Relaxed crystal structures

Ba6Cd2In (Fmmm), relaxed in r2SCAN:
{"group": "Fmmm", "cell": {"a": 6.082, "b": 15.476, "c": 18.231}, "sites": [["Ba", "8h", 0, 0.3709, 0], ["Ba", "16m", 0, 0.1279, 0.1666], ["Cd", "8i", 0, 0, 0.3334], ["In", "4a", 0, 0, 0]]}

Ba (Im-3m), no spin, relaxed in r2SCAN:
{"group": "Im-3m", "cell": {"a": 5.067}, "sites": [["Ba", "2a", 0, 0, 0]]}

Ba6Cd2In (Fmmm), relaxed in LDA:
{"group": "Fmmm", "cell": {"a": 5.866, "b": 14.45, "c": 17.578}, "sites": [["Ba", "8h", 0, 0.3665, 0], ["Ba", "16m", 0, 0.1309, 0.1675], ["Cd", "8i", 0, 0, 0.3349], ["In", "4a", 0, 0, 0]]}

BaInAs (Pnma), relaxed in r2SCAN:
{"group": "Pnma", "cell": {"a": 7.933, "b": 5.072, "c": 9.626}, "sites": [["Ba", "4c", 0.1334, 0.25, 0.1619], ["In", "4c", 0.4908, 0.25, 0.9235], ["As", "4c", 0.1567, 0.25, 0.8223]]}

BaInAs (P4/nmm), relaxed in r2SCAN:
{"group": "P4/nmm", "origin": 2, "cell": {"a": 4.684, "c": 9.647}, "sites": [["Ba", "2c", 0.25, 0.25, 0.6678], ["In", "2c", 0.25, 0.25, 0.0574], ["As", "2c", 0.25, 0.25, 0.3216]]}

Li3Ba3In (Cmcm), relaxed in r2SCAN:
{"group": "Cmcm", "cell": {"a": 5.296, "b": 12.604, "c": 15.808}, "sites": [["Li", "4c", 0, 0.3262, 0.25], ["Li", "8f", 0, 0.4506, 0.0802], ["Ba", "4c", 0, 0.0236, 0.25], ["Ba", "8f", 0, 0.2717, 0.5976], ["In", "4a", 0, 0, 0]]}

Ba3Cd9In2 (Immm), relaxed in r2SCAN:
{"group": "Immm", "cell": {"a": 5.185, "b": 10.08, "c": 15.149}, "sites": [["Ba", "2a", 0, 0, 0], ["Ba", "4i", 0, 0, 0.2965], ["Cd", "2d", 0.5, 0, 0.5], ["Cd", "8l", 0, 0.2878, 0.141], ["Cd", "8l", 0, 0.3575, 0.3401], ["In", "4h", 0, 0.1847, 0.5]]}
